Relaxed structures from a DFT study of these cases:
- Mo(CO)6 adsorbed on a full inhibitor layer of methanethiol (bound by MeSH + OH* → CH3S* + H2O; 4.5 per nm²) on amorphous Al2O3 with 7.2 OH per nm²
- the reaction [CH3S]* + Mo(CO)6 → [CH3S]Mo(CO)5* + CO at a full inhibitor layer of methanethiol (bound by MeSH + OH* → CH3S* + H2O; 4.5 per nm²) on amorphous Al2O3 with 7.2 OH per nm²
- the reaction Mo(CO)6 → Mo(CO)5* + CO at a full inhibitor layer of methanethiol (bound by MeSH + OH* → CH3S* + H2O; 4.5 per nm²) on amorphous Al2O3 with 7.2 OH per nm²
- Mo(CO)6 adsorbed on a full inhibitor layer of methanethiol (bound by MeSH + OH* → CH3S* + H2O; 4.5 per nm²), less one molecule per cell, on amorphous Al2O3 with 7.2 OH per nm²
- the reaction [CH3S]* + Mo(CO)6 → [CH3S]Mo(CO)5* + CO at a full inhibitor layer of methanethiol (bound by MeSH + OH* → CH3S* + H2O; 4.5 per nm²), less one molecule per cell, on amorphous Al2O3 with 7.2 OH per nm²
- the reaction Mo(CO)6 → Mo(CO)5* + CO at a full inhibitor layer of methanethiol (bound by MeSH + OH* → CH3S* + H2O; 4.5 per nm²), less one molecule per cell, on amorphous Al2O3 with 7.2 OH per nm²

They can include metastable forms and reference structures, such as a clean host or a free molecule. Learned potentials proposed many of the starting structures, and made any amorphous part.

A slab (Al36C11H24MoO62S5), relaxed in r2SCAN+rVV10 with the first 52 atoms held:
139
Lattice="10.3634 0 0 -0.0736 10.699 0 0 0 32.5" pbc="T T F"
H 0.559 4.656 6
H 9.607 0.713 6.199
H 5.632 10.403 6.731
O 0.467 5.129 6.829
O 9.748 10.666 6.761
H 9.216 6.821 7.071
O 5.081 10.394 7.52
H 5.85 3.325 7.611
H 1.074 0.032 7.696
O 8.667 6.339 7.703
O 9.895 2.857 7.856
O 7.309 9.059 7.923
O 7.394 1.112 8.008
O 5.21 2.731 8.013
O 2.407 3.369 8.13
Al 9.449 4.684 8.081
Al 1.776 5.05 8.104
O 2.843 6.349 8.106
Al 8.641 10.293 8.097
O 1.708 0.529 8.281
Al 1.059 2.227 8.485
Al 5.694 1.061 8.626
O 7.882 4.029 8.639
O 9.609 8.793 8.656
Al 8.473 2.212 8.85
Al 5.698 9.097 8.78
Al 8.071 7.672 8.858
O 3.776 9.044 9.201
Al 3.864 3.176 9.336
O 0.419 4.942 9.326
O 9.387 0.712 9.424
Al 3.141 7.388 9.432
O 4.031 1.361 9.509
O 6.329 7.542 9.528
Al 2.936 10.63 9.5
O 5.972 10.427 9.972
Al 6.879 4.149 10.114
O 0.801 2.328 10.245
O 5.134 4.168 10.174
Al 10.305 8.272 10.16
O 1.593 7.613 10.329
O 9.011 7.104 10.36
O 7.605 2.534 10.503
O 2.728 4.054 10.619
Al 0.226 0.58 10.739
O 4.096 6.629 10.674
Al 0.954 4.024 10.781
O 1.936 10.629 10.955
O 7.274 5.504 11.122
Al 5.875 6.843 11.183
O 9.971 9.604 11.252
Al 4.009 4.947 11.604
Al 5.872 10.14 11.65
Al 8.896 5.901 11.686
O 10.045 4.496 11.924
Al 8.048 1.87 12.089
Al 1.971 7.256 12.064
O 9.739 1.286 12.241
O 6.389 8.5 12.166
O 6.836 0.668 12.543
O 2.446 5.635 12.551
O 5.247 5.967 12.639
O 4.423 10.567 12.639
O 0.31 7.442 12.705
Al 2.57 10.402 12.679
O 4.523 3.614 12.783
Al 10.066 9.1 12.904
O 2.805 8.525 12.999
O 7.702 3.192 13.194
O 2.343 1.41 13.347
O 8.593 5.895 13.423
O 0.909 10.177 13.523
Al 0.413 1.183 13.746
Al 3.553 2.567 13.799
Al 6.071 3.512 13.78
Al 9.5 4.299 13.814
Al 7.002 8.573 13.909
O 8.767 8.554 13.937
Al 5.597 0.443 14.007
Al 2.147 5.365 14.275
O 0.207 2.861 14.364
Al 5.167 6.228 14.354
Al 9.685 6.924 14.438
O 5.159 2.057 14.51
O 0.449 5.49 14.562
H 1.577 3.304 14.746
O 2.544 3.697 14.753
Al 2.94 8.211 14.766
O 6.802 10.176 14.767
O 3.426 6.488 14.859
O 5.956 7.632 14.859
O 6.067 4.82 14.995
O 9.588 0.757 15.09
O 8.684 4.002 15.456
S 3.984 9.972 15.72
S 0.89 8.249 15.815
Al 8.123 10.682 15.844
H 1.754 0.099 15.853
Al 9.438 2.454 15.863
O 8.567 6.629 15.906
Al 7.531 5.16 16.053
H 2.972 1.354 16.247
C 2.692 0.309 16.358
O 7.86 1.631 16.501
H 8.429 7.42 16.488
H 1.058 6.134 17.022
H 7.187 1.993 17.089
C 1.055 7.189 17.29
H 6.067 8.611 17.31
H 2.569 0.101 17.419
S 8.41 9.245 17.521
O 3.844 5.818 17.578
S 0.422 2.614 17.721
O 5.171 1.767 17.813
H 1.965 7.457 17.82
H 0.19 7.405 17.913
C 3.35 4.906 18.069
S 6.907 4.864 18.145
C 6.674 9.063 18.092
C 4.208 2.275 18.2
H 6.26 10.027 18.38
H 9.324 5.016 18.534
H 9.426 1.012 18.949
H 8.674 2.633 18.927
C 9.609 2.083 19.024
C 8.427 5.422 19.003
H 8.481 6.51 19.014
H 6.694 8.407 18.961
Mo 2.705 3.276 19.098
H 10.053 2.312 19.989
H 8.37 5.064 20.029
C 2.289 1.576 20.171
C 1.443 4.467 20.211
C 4.091 3.722 20.404
O 2.134 0.608 20.76
O 0.835 5.175 20.872
O 4.896 3.975 21.188
O 3.591 7.63 24.886
C 4.16 8.213 25.663

A slab (Al36C10H24MoO61S5), relaxed in r2SCAN+rVV10 with the first 52 atoms held:
137
Lattice="10.3634 0 0 -0.0736 10.699 0 0 0 32.5" pbc="T T F"
H 0.559 4.656 6
H 9.607 0.713 6.199
H 5.632 10.403 6.731
O 0.467 5.129 6.829
O 9.748 10.666 6.761
H 9.216 6.821 7.071
O 5.081 10.394 7.52
H 5.85 3.325 7.611
H 1.074 0.032 7.696
O 8.667 6.339 7.703
O 9.895 2.857 7.856
O 7.309 9.059 7.923
O 7.394 1.112 8.008
O 5.21 2.731 8.013
O 2.407 3.369 8.13
Al 9.449 4.684 8.081
Al 1.776 5.05 8.104
O 2.843 6.349 8.106
Al 8.641 10.293 8.097
O 1.708 0.529 8.281
Al 1.059 2.227 8.485
Al 5.694 1.061 8.626
O 7.882 4.029 8.639
O 9.609 8.793 8.656
Al 8.473 2.212 8.85
Al 5.698 9.097 8.78
Al 8.071 7.672 8.858
O 3.776 9.044 9.201
Al 3.864 3.176 9.336
O 0.419 4.942 9.326
O 9.387 0.712 9.424
Al 3.141 7.388 9.432
O 4.031 1.361 9.509
O 6.329 7.542 9.528
Al 2.936 10.63 9.5
O 5.972 10.427 9.972
Al 6.879 4.149 10.114
O 0.801 2.328 10.245
O 5.134 4.168 10.174
Al 10.305 8.272 10.16
O 1.593 7.613 10.329
O 9.011 7.104 10.36
O 7.605 2.534 10.503
O 2.728 4.054 10.619
Al 0.226 0.58 10.739
O 4.096 6.629 10.674
Al 0.954 4.024 10.781
O 1.936 10.629 10.955
O 7.274 5.504 11.122
Al 5.875 6.843 11.183
O 9.971 9.604 11.252
Al 4.009 4.947 11.604
Al 5.871 10.14 11.65
Al 8.897 5.901 11.687
O 10.045 4.495 11.924
Al 8.048 1.87 12.089
Al 1.97 7.255 12.064
O 9.739 1.286 12.241
O 6.388 8.5 12.166
O 6.835 0.669 12.543
O 2.445 5.635 12.55
O 5.246 5.967 12.638
O 4.422 10.567 12.639
O 0.309 7.441 12.705
Al 2.57 10.402 12.679
O 4.523 3.614 12.783
Al 10.066 9.099 12.904
O 2.804 8.526 12.998
O 7.704 3.191 13.196
O 2.342 1.41 13.347
O 8.592 5.894 13.423
O 0.908 10.177 13.523
Al 0.411 1.182 13.747
Al 3.553 2.567 13.799
Al 6.071 3.511 13.78
Al 9.498 4.297 13.815
Al 7.002 8.572 13.909
O 8.767 8.553 13.937
Al 5.596 0.442 14.007
Al 2.146 5.365 14.274
O 0.206 2.86 14.367
Al 5.166 6.227 14.354
Al 9.685 6.922 14.439
O 5.159 2.057 14.511
O 0.449 5.489 14.562
H 1.576 3.304 14.746
O 2.544 3.697 14.753
Al 2.94 8.212 14.765
O 6.801 10.175 14.766
O 3.425 6.489 14.855
O 5.957 7.631 14.86
O 6.067 4.819 14.994
O 9.585 0.757 15.089
O 8.684 4.001 15.458
S 3.985 9.971 15.72
S 0.891 8.248 15.816
Al 8.121 10.681 15.844
H 1.758 0.104 15.853
Al 9.437 2.452 15.865
O 8.567 6.628 15.907
Al 7.529 5.16 16.053
H 2.979 1.354 16.25
C 2.695 0.31 16.359
O 7.855 1.63 16.5
H 8.431 7.419 16.489
H 1.041 6.13 17.018
H 7.187 1.991 17.094
C 1.06 7.184 17.288
H 6.078 8.572 17.316
H 2.572 0.1 17.419
O 3.853 5.785 17.537
S 8.41 9.245 17.522
S 0.419 2.592 17.726
H 1.983 7.435 17.804
O 5.158 1.75 17.851
H 0.21 7.415 17.926
C 3.352 4.882 18.039
S 6.903 4.865 18.144
C 6.672 9.058 18.087
C 4.195 2.262 18.233
H 6.242 10.026 18.338
H 9.32 4.998 18.541
H 8.664 2.635 18.922
H 9.412 1.013 18.97
C 9.597 2.084 19.031
C 8.425 5.42 19
H 8.489 6.508 18.995
H 6.696 8.434 18.978
Mo 2.692 3.287 19.106
H 10.038 2.327 19.994
H 8.36 5.078 20.031
C 2.273 1.627 20.24
C 1.435 4.524 20.172
C 4.063 3.76 20.417
O 0.834 5.265 20.803
O 2.119 0.694 20.885
O 4.863 4.033 21.199

A slab (Al36C10H22MoO63S4), relaxed in r2SCAN+rVV10 with the first 52 atoms held:
136
Lattice="10.3634 0 0 -0.0736 10.699 0 0 0 30" pbc="T T F"
H 0.559 4.656 6
H 9.607 0.713 6.199
H 5.632 10.403 6.731
O 0.467 5.129 6.829
O 9.748 10.666 6.761
H 9.216 6.821 7.071
O 5.081 10.394 7.52
H 5.85 3.325 7.611
H 1.074 0.032 7.696
O 8.667 6.339 7.703
O 9.895 2.857 7.856
O 7.309 9.059 7.923
O 7.394 1.112 8.008
O 5.21 2.731 8.013
O 2.407 3.369 8.13
Al 9.449 4.684 8.081
Al 1.776 5.05 8.104
O 2.843 6.349 8.106
Al 8.641 10.293 8.097
O 1.708 0.529 8.281
Al 1.059 2.227 8.485
Al 5.694 1.061 8.626
O 7.882 4.029 8.639
O 9.609 8.793 8.656
Al 8.473 2.212 8.85
Al 5.698 9.097 8.78
Al 8.071 7.672 8.858
O 3.776 9.044 9.201
Al 3.864 3.176 9.336
O 0.419 4.942 9.326
O 9.387 0.712 9.424
Al 3.141 7.388 9.432
O 4.031 1.361 9.509
O 6.329 7.542 9.528
Al 2.936 10.63 9.5
O 5.972 10.427 9.972
Al 6.879 4.149 10.114
O 0.801 2.328 10.245
O 5.134 4.168 10.174
Al 10.305 8.272 10.16
O 1.593 7.613 10.329
O 9.011 7.104 10.36
O 7.605 2.534 10.503
O 2.728 4.054 10.619
Al 0.226 0.58 10.739
O 4.096 6.629 10.674
Al 0.954 4.024 10.781
O 1.936 10.629 10.955
O 7.274 5.504 11.122
Al 5.875 6.843 11.183
O 9.971 9.604 11.252
Al 4.009 4.947 11.604
Al 8.887 5.917 11.685
Al 5.903 10.101 11.651
O 10.035 4.515 11.92
Al 1.992 7.241 12.048
Al 8.053 1.862 12.086
O 9.756 1.308 12.23
O 6.41 8.458 12.21
O 6.874 0.621 12.557
O 2.48 5.641 12.567
O 5.226 5.999 12.642
O 4.437 10.52 12.623
O 4.539 3.581 12.749
O 0.332 7.467 12.692
Al 2.576 10.421 12.686
Al 10.099 9.132 12.902
O 2.773 8.533 12.981
O 7.694 3.18 13.174
O 2.338 1.428 13.34
O 8.628 5.985 13.433
O 0.916 10.205 13.551
Al 0.412 1.196 13.74
Al 3.532 2.607 13.836
Al 6.056 3.449 13.773
Al 9.516 4.382 13.8
Al 7.092 8.459 13.932
Al 5.593 0.407 13.965
O 8.846 8.623 13.986
Al 2.222 5.314 14.305
O 0.247 2.909 14.363
Al 5.159 6.18 14.363
Al 9.876 6.979 14.405
O 5.144 1.995 14.487
O 0.509 5.474 14.492
H 1.175 3.263 14.654
Al 2.721 8.202 14.737
O 2.619 3.719 14.793
O 6.691 10.034 14.771
O 3.446 6.558 14.892
O 6.394 7.245 14.939
O 9.443 0.888 14.971
O 6.004 4.74 14.96
O 1.021 7.955 15.294
O 8.629 4.124 15.373
Al 8.127 0.005 15.733
S 3.783 9.903 15.734
Al 7.517 5.496 15.782
Al 9.212 2.532 15.879
O 8.895 6.716 15.926
H 1.463 10.622 16.078
H 0.927 7.706 16.226
O 7.596 1.653 16.3
H 2.714 1.237 16.359
C 2.503 0.18 16.507
H 8.73 7.525 16.463
H 6.9 2.005 16.862
H 6.306 8.636 17.319
O 4.321 3.001 17.406
S 8.618 9.413 17.442
O 1.025 6.162 17.63
H 2.42 10.671 17.574
S 0.121 2.552 17.703
S 6.86 5.226 17.912
C 6.932 9.083 18.087
C 3.927 3.764 18.159
C 1.698 5.62 18.387
H 9.199 5.029 18.535
H 6.477 10.001 18.457
H 8.633 6.698 18.738
O 4.307 7.792 18.691
H 8.925 1.132 18.917
H 8.362 2.831 18.886
C 8.363 5.649 18.858
H 7.03 8.379 18.91
C 9.228 2.176 18.985
C 3.998 6.738 19.009
Mo 3.164 4.978 19.644
H 8.153 5.453 19.91
H 9.692 2.349 19.953
C 2.202 3.309 20.367
C 4.876 4.598 20.724
O 1.686 2.4 20.826
C 2.335 5.995 21.214
O 5.855 4.436 21.288
O 1.853 6.535 22.099

A slab (Al36C10H22MoO63S4), relaxed in r2SCAN+rVV10 with the first 52 atoms held:
136
Lattice="10.3634 0 0 -0.0736 10.699 0 0 0 30" pbc="T T F"
H 0.559 4.656 6
H 9.607 0.713 6.199
H 5.632 10.403 6.731
O 0.467 5.129 6.829
O 9.748 10.666 6.761
H 9.216 6.821 7.071
O 5.081 10.394 7.52
H 5.85 3.325 7.611
H 1.074 0.032 7.696
O 8.667 6.339 7.703
O 9.895 2.857 7.856
O 7.309 9.059 7.923
O 7.394 1.112 8.008
O 5.21 2.731 8.013
O 2.407 3.369 8.13
Al 9.449 4.684 8.081
Al 1.776 5.05 8.104
O 2.843 6.349 8.106
Al 8.641 10.293 8.097
O 1.708 0.529 8.281
Al 1.059 2.227 8.485
Al 5.694 1.061 8.626
O 7.882 4.029 8.639
O 9.609 8.793 8.656
Al 8.473 2.212 8.85
Al 5.698 9.097 8.78
Al 8.071 7.672 8.858
O 3.776 9.044 9.201
Al 3.864 3.176 9.336
O 0.419 4.942 9.326
O 9.387 0.712 9.424
Al 3.141 7.388 9.432
O 4.031 1.361 9.509
O 6.329 7.542 9.528
Al 2.936 10.63 9.5
O 5.972 10.427 9.972
Al 6.879 4.149 10.114
O 0.801 2.328 10.245
O 5.134 4.168 10.174
Al 10.305 8.272 10.16
O 1.593 7.613 10.329
O 9.011 7.104 10.36
O 7.605 2.534 10.503
O 2.728 4.054 10.619
Al 0.226 0.58 10.739
O 4.096 6.629 10.674
Al 0.954 4.024 10.781
O 1.936 10.629 10.955
O 7.274 5.504 11.122
Al 5.875 6.843 11.183
O 9.971 9.604 11.252
Al 4.009 4.947 11.604
Al 8.884 5.917 11.684
Al 5.901 10.098 11.651
O 10.038 4.521 11.921
Al 8.049 1.859 12.085
Al 2 7.242 12.051
O 9.754 1.308 12.227
O 6.411 8.454 12.21
O 6.874 0.615 12.557
O 2.487 5.642 12.576
O 5.23 5.998 12.639
O 4.435 10.521 12.622
O 4.537 3.578 12.743
O 0.345 7.477 12.702
Al 2.574 10.427 12.684
Al 10.104 9.139 12.903
O 2.777 8.541 12.984
O 7.68 3.172 13.17
O 2.335 1.433 13.334
O 8.641 5.998 13.434
O 0.916 10.214 13.554
Al 0.405 1.203 13.738
Al 3.529 2.609 13.83
Al 6.051 3.443 13.774
Al 9.54 4.399 13.802
Al 7.102 8.455 13.926
Al 5.592 0.406 13.963
O 8.853 8.633 13.991
Al 2.239 5.319 14.323
O 0.248 2.916 14.354
Al 5.167 6.174 14.359
Al 9.894 6.989 14.408
O 5.134 1.991 14.488
O 0.524 5.484 14.494
H 1.17 3.263 14.659
Al 2.737 8.211 14.74
O 2.633 3.719 14.803
O 6.679 10.019 14.764
O 3.467 6.573 14.883
O 6.439 7.212 14.928
O 9.425 0.894 14.96
O 5.997 4.731 14.958
O 1.037 7.966 15.301
O 8.623 4.143 15.352
Al 8.11 0.006 15.726
Al 7.519 5.534 15.748
S 3.79 9.91 15.756
Al 9.162 2.54 15.862
O 8.932 6.73 15.937
H 1.48 10.69 16.046
H 0.923 7.796 16.246
O 7.559 1.653 16.269
H 2.76 1.266 16.376
C 2.515 0.212 16.505
H 8.736 7.538 16.464
H 6.848 1.971 16.838
H 6.298 8.467 17.429
O 1.973 5.536 17.455
S 8.546 9.429 17.462
H 2.393 10.69 17.568
S 0.078 2.567 17.669
O 5.143 2.335 17.888
S 6.863 5.291 17.875
C 6.846 9.128 18.096
H 6.313 10.071 18.217
C 2.404 4.912 18.312
H 9.229 5.245 18.447
C 4.577 3.027 18.608
H 8.329 2.894 18.85
C 8.348 5.762 18.831
H 8.519 6.838 18.798
H 8.932 1.215 19.018
C 9.211 2.268 18.993
H 6.946 8.651 19.069
H 9.678 2.538 19.939
Mo 3.35 4.019 19.914
H 8.183 5.465 19.866
C 2.324 2.244 19.997
O 1.834 1.223 20.15
C 4.427 5.771 20.086
O 4.968 6.754 20.292
C 1.901 4.787 21.149
C 4.465 3.364 21.5
O 1.054 5.165 21.815
O 5.118 3.034 22.378

A slab (Al36C10H22MoO63S4), relaxed in r2SCAN+rVV10 with the first 52 atoms held:
136
Lattice="10.3634 0 0 -0.0736 10.699 0 0 0 30" pbc="T T F"
H 0.559 4.656 6
H 9.607 0.713 6.199
H 5.632 10.403 6.731
O 0.467 5.129 6.829
O 9.748 10.666 6.761
H 9.216 6.821 7.071
O 5.081 10.394 7.52
H 5.85 3.325 7.611
H 1.074 0.032 7.696
O 8.667 6.339 7.703
O 9.895 2.857 7.856
O 7.309 9.059 7.923
O 7.394 1.112 8.008
O 5.21 2.731 8.013
O 2.407 3.369 8.13
Al 9.449 4.684 8.081
Al 1.776 5.05 8.104
O 2.843 6.349 8.106
Al 8.641 10.293 8.097
O 1.708 0.529 8.281
Al 1.059 2.227 8.485
Al 5.694 1.061 8.626
O 7.882 4.029 8.639
O 9.609 8.793 8.656
Al 8.473 2.212 8.85
Al 5.698 9.097 8.78
Al 8.071 7.672 8.858
O 3.776 9.044 9.201
Al 3.864 3.176 9.336
O 0.419 4.942 9.326
O 9.387 0.712 9.424
Al 3.141 7.388 9.432
O 4.031 1.361 9.509
O 6.329 7.542 9.528
Al 2.936 10.63 9.5
O 5.972 10.427 9.972
Al 6.879 4.149 10.114
O 0.801 2.328 10.245
O 5.134 4.168 10.174
Al 10.305 8.272 10.16
O 1.593 7.613 10.329
O 9.011 7.104 10.36
O 7.605 2.534 10.503
O 2.728 4.054 10.619
Al 0.226 0.58 10.739
O 4.096 6.629 10.674
Al 0.954 4.024 10.781
O 1.936 10.629 10.955
O 7.274 5.504 11.122
Al 5.875 6.843 11.183
O 9.971 9.604 11.252
Al 4.009 4.947 11.604
Al 5.895 10.112 11.648
Al 8.89 5.917 11.689
O 10.031 4.504 11.919
Al 1.98 7.229 12.049
Al 8.056 1.874 12.083
O 9.753 1.308 12.235
O 6.419 8.478 12.185
O 6.865 0.646 12.539
O 2.464 5.627 12.564
O 5.228 5.992 12.645
O 4.441 10.528 12.642
O 4.548 3.584 12.749
O 0.314 7.443 12.686
Al 2.579 10.407 12.684
Al 10.093 9.11 12.905
O 2.762 8.524 12.983
O 7.703 3.192 13.18
O 2.349 1.413 13.34
O 8.614 5.954 13.433
O 0.911 10.197 13.534
Al 0.426 1.186 13.73
Al 3.54 2.6 13.824
Al 6.064 3.494 13.772
Al 9.5 4.353 13.793
Al 7.057 8.517 13.922
Al 5.62 0.448 13.957
O 8.826 8.601 13.989
Al 2.201 5.302 14.308
O 0.258 2.892 14.355
Al 5.144 6.235 14.366
Al 9.825 6.95 14.419
O 5.16 2.027 14.504
O 0.486 5.465 14.509
H 1.201 3.246 14.631
Al 2.7 8.189 14.744
O 2.607 3.7 14.771
O 6.734 10.115 14.769
O 3.405 6.546 14.878
O 6.181 7.46 14.922
O 9.501 0.853 15.01
O 6.048 4.804 14.964
O 0.969 7.969 15.275
O 8.658 4.043 15.396
S 3.778 9.876 15.755
Al 8.087 10.697 15.771
Al 9.305 2.485 15.914
Al 7.547 5.312 15.912
O 8.784 6.66 15.923
H 1.586 0.108 15.956
H 0.732 8.265 16.163
O 7.709 1.628 16.418
C 2.522 0.196 16.504
H 2.846 1.237 16.505
H 8.62 7.458 16.475
H 7.121 1.891 17.134
H 6.286 8.518 17.226
S 8.576 9.341 17.463
H 2.292 10.578 17.532
O 3.053 4.871 17.585
S 0.261 2.651 17.694
S 6.847 5.107 18.005
C 6.864 8.97 18.03
H 6.386 9.883 18.378
C 3.235 4.26 18.528
H 9.226 5.051 18.569
O 5.931 1.69 18.788
C 8.351 5.591 18.934
H 8.533 6.662 18.853
H 6.941 8.268 18.857
H 9.237 1.109 18.987
C 9.476 2.17 19.04
H 8.564 2.764 19.001
C 5.157 2.308 19.371
O 1.944 0.639 19.93
C 2.518 1.625 20.003
H 9.98 2.375 19.983
H 8.185 5.343 19.981
Mo 3.657 3.301 20.317
C 4.874 4.887 20.818
C 1.992 4.227 21.105
O 5.552 5.737 21.163
O 1.033 4.713 21.49
C 4.156 2.501 22.132
O 4.454 2.075 23.149

A slab (Al36C4H22O57S4), relaxed in r2SCAN+rVV10 with the first 52 atoms held:
123
Lattice="10.3634 0 0 -0.0736 10.699 0 0 0 27.5" pbc="T T F"
H 0.559 4.656 6
H 9.607 0.713 6.199
H 5.632 10.403 6.731
O 0.467 5.129 6.829
O 9.748 10.666 6.761
H 9.216 6.821 7.071
O 5.081 10.394 7.52
H 5.85 3.325 7.611
H 1.074 0.032 7.696
O 8.667 6.339 7.703
O 9.895 2.857 7.856
O 7.309 9.059 7.923
O 7.394 1.112 8.008
O 5.21 2.731 8.013
O 2.407 3.369 8.13
Al 9.449 4.684 8.081
Al 1.776 5.05 8.104
O 2.843 6.349 8.106
Al 8.641 10.293 8.097
O 1.708 0.529 8.281
Al 1.059 2.227 8.485
Al 5.694 1.061 8.626
O 7.882 4.029 8.639
O 9.609 8.793 8.656
Al 8.473 2.212 8.85
Al 5.698 9.097 8.78
Al 8.071 7.672 8.858
O 3.776 9.044 9.201
Al 3.864 3.176 9.336
O 0.419 4.942 9.326
O 9.387 0.712 9.424
Al 3.141 7.388 9.432
O 4.031 1.361 9.509
O 6.329 7.542 9.528
Al 2.936 10.63 9.5
O 5.972 10.427 9.972
Al 6.879 4.149 10.114
O 0.801 2.328 10.245
O 5.134 4.168 10.174
Al 10.305 8.272 10.16
O 1.593 7.613 10.329
O 9.011 7.104 10.36
O 7.605 2.534 10.503
O 2.728 4.054 10.619
Al 0.226 0.58 10.739
O 4.096 6.629 10.674
Al 0.954 4.024 10.781
O 1.936 10.629 10.955
O 7.274 5.504 11.122
Al 5.875 6.843 11.183
O 9.971 9.604 11.252
Al 4.009 4.947 11.604
Al 8.886 5.927 11.695
Al 5.912 10.099 11.651
O 10.038 4.536 11.921
Al 8.056 1.861 12.083
Al 1.986 7.241 12.051
O 9.756 1.312 12.208
O 6.432 8.454 12.209
O 6.88 0.618 12.561
O 2.476 5.639 12.565
O 5.219 6.002 12.642
O 4.444 10.505 12.624
O 4.549 3.565 12.726
O 0.325 7.465 12.7
Al 2.58 10.421 12.679
Al 10.109 9.132 12.91
O 2.762 8.538 12.987
O 7.704 3.179 13.172
O 2.352 1.43 13.323
O 8.639 6.001 13.453
O 0.911 10.229 13.546
Al 0.423 1.23 13.702
Al 6.059 3.432 13.747
Al 3.543 2.606 13.823
Al 9.528 4.396 13.805
Al 7.103 8.44 13.929
Al 5.595 0.389 13.973
O 8.864 8.648 14.038
O 0.267 2.949 14.272
Al 2.235 5.312 14.305
Al 5.152 6.169 14.366
O 5.149 1.983 14.481
O 0.526 5.498 14.525
Al 9.885 6.987 14.456
H 1.175 3.273 14.618
Al 2.712 8.209 14.748
O 2.652 3.725 14.784
O 6.71 10.016 14.766
O 9.428 0.946 14.908
O 6.003 4.717 14.925
O 3.438 6.572 14.881
O 6.414 7.215 14.925
O 1.001 8.007 15.302
O 8.633 4.118 15.391
S 3.82 9.892 15.744
Al 8.104 10.675 15.675
Al 7.478 5.494 15.775
Al 9.19 2.52 15.877
H 1.633 0.129 15.985
O 8.881 6.682 15.967
H 0.695 8.536 16.057
O 7.619 1.574 16.345
H 2.908 1.291 16.417
C 2.59 0.252 16.488
H 8.711 7.435 16.567
H 6.997 1.862 17.017
H 0.604 4.82 17.102
S 9.023 9.419 17.263
H 2.407 10.689 17.537
S 0.2 2.466 17.612
S 6.605 5.238 17.823
C 0.331 4.253 17.99
H 9.746 4.621 18.373
H 1.103 4.368 18.749
H 8.562 6.392 18.747
H 7.118 7.421 18.75
C 8.469 10.163 18.837
H 8.907 0.488 18.906
C 7.485 6.408 18.912
H 7.384 10.129 18.908
H 8.896 9.565 19.638
H 7.285 6.121 19.943

A slab (Al36C9H22MoO62S4), relaxed in r2SCAN+rVV10 with the first 52 atoms held:
134
Lattice="10.3634 0 0 -0.0736 10.699 0 0 0 30" pbc="T T F"
H 0.559 4.656 6
H 9.607 0.713 6.199
H 5.632 10.403 6.731
O 0.467 5.129 6.829
O 9.748 10.666 6.761
H 9.216 6.821 7.071
O 5.081 10.394 7.52
H 5.85 3.325 7.611
H 1.074 0.032 7.696
O 8.667 6.339 7.703
O 9.895 2.857 7.856
O 7.309 9.059 7.923
O 7.394 1.112 8.008
O 5.21 2.731 8.013
O 2.407 3.369 8.13
Al 9.449 4.684 8.081
Al 1.776 5.05 8.104
O 2.843 6.349 8.106
Al 8.641 10.293 8.097
O 1.708 0.529 8.281
Al 1.059 2.227 8.485
Al 5.694 1.061 8.626
O 7.882 4.029 8.639
O 9.609 8.793 8.656
Al 8.473 2.212 8.85
Al 5.698 9.097 8.78
Al 8.071 7.672 8.858
O 3.776 9.044 9.201
Al 3.864 3.176 9.336
O 0.419 4.942 9.326
O 9.387 0.712 9.424
Al 3.141 7.388 9.432
O 4.031 1.361 9.509
O 6.329 7.542 9.528
Al 2.936 10.63 9.5
O 5.972 10.427 9.972
Al 6.879 4.149 10.114
O 0.801 2.328 10.245
O 5.134 4.168 10.174
Al 10.305 8.272 10.16
O 1.593 7.613 10.329
O 9.011 7.104 10.36
O 7.605 2.534 10.503
O 2.728 4.054 10.619
Al 0.226 0.58 10.739
O 4.096 6.629 10.674
Al 0.954 4.024 10.781
O 1.936 10.629 10.955
O 7.274 5.504 11.122
Al 5.875 6.843 11.183
O 9.971 9.604 11.252
Al 4.009 4.947 11.604
Al 5.902 10.116 11.647
Al 8.898 5.923 11.692
O 10.035 4.505 11.917
Al 8.057 1.87 12.082
Al 1.955 7.228 12.05
O 9.754 1.313 12.218
O 6.432 8.482 12.175
O 6.863 0.65 12.544
O 2.471 5.643 12.589
O 4.445 10.519 12.63
O 4.569 3.583 12.733
O 5.217 5.991 12.658
O 0.273 7.417 12.656
Al 2.585 10.399 12.683
Al 10.085 9.093 12.909
O 2.743 8.504 12.996
O 7.725 3.209 13.174
O 2.361 1.412 13.321
O 8.59 5.926 13.432
O 0.906 10.194 13.527
Al 0.435 1.191 13.7
Al 3.558 2.597 13.799
Al 6.077 3.505 13.759
Al 9.462 4.314 13.784
Al 7.028 8.534 13.927
Al 5.607 0.43 13.98
O 8.809 8.587 14.005
O 0.286 2.895 14.314
Al 2.153 5.298 14.309
Al 5.137 6.239 14.376
Al 9.761 6.927 14.435
O 5.183 2.037 14.49
O 0.443 5.459 14.527
H 1.212 3.246 14.593
O 2.638 3.715 14.738
Al 2.638 8.223 14.765
O 6.777 10.144 14.783
O 9.486 0.892 14.948
O 6.015 7.579 14.889
O 6.072 4.815 14.979
O 3.348 6.542 14.982
O 0.898 7.985 15.244
O 8.674 3.945 15.424
S 3.806 9.931 15.655
Al 8.158 10.666 15.763
O 8.607 6.605 15.889
Al 9.389 2.432 15.96
Al 7.555 5.149 16.021
H 0.554 8.526 15.987
H 1.632 0.08 16.132
H 2.868 1.367 16.15
C 2.646 0.339 16.429
O 7.854 1.522 16.606
H 8.535 7.308 16.569
S 9.075 9.215 17.184
H 7.23 1.837 17.264
O 4.198 3.208 17.331
C 3.907 4.31 17.262
H 2.727 0.254 17.507
C 1.3 5.737 17.519
Mo 3.25 6.275 17.454
S 0.546 2.387 17.578
C 5.04 7.268 17.72
O 0.178 5.66 17.754
O 5.889 7.963 18.046
S 6.95 4.704 18.112
C 2.437 8.008 18.055
O 1.91 8.892 18.577
H 8.125 6.764 18.709
H 9.436 0.29 18.782
C 8.986 9.972 18.835
H 8.96 2.808 19.012
C 10.043 2.843 19.12
C 7.856 5.841 19.216
H 7.962 9.944 19.201
H 10.332 3.852 19.405
C 3.307 5.881 19.357
H 9.628 9.383 19.485
H 8.756 5.366 19.596
H -0.005 2.152 19.9
H 7.188 6.076 20.042
O 3.343 5.637 20.483
